Relaxed crystal structures

Cs2Ba2(CO3)3 (I213), relaxed in r2SCAN:
{"group": "I2_13", "cell": {"a": 10.364}, "sites": [["Cs", "8a", 0.0594, 0.0594, 0.0594], ["Ba", "8a", 0.2902, 0.2902, 0.2902], ["C", "12b", 0.4103, 0, 0.25], ["O", "12b", 0.2851, 0, 0.25], ["O", "24c", 0.0283, 0.1065, 0.7672]]}
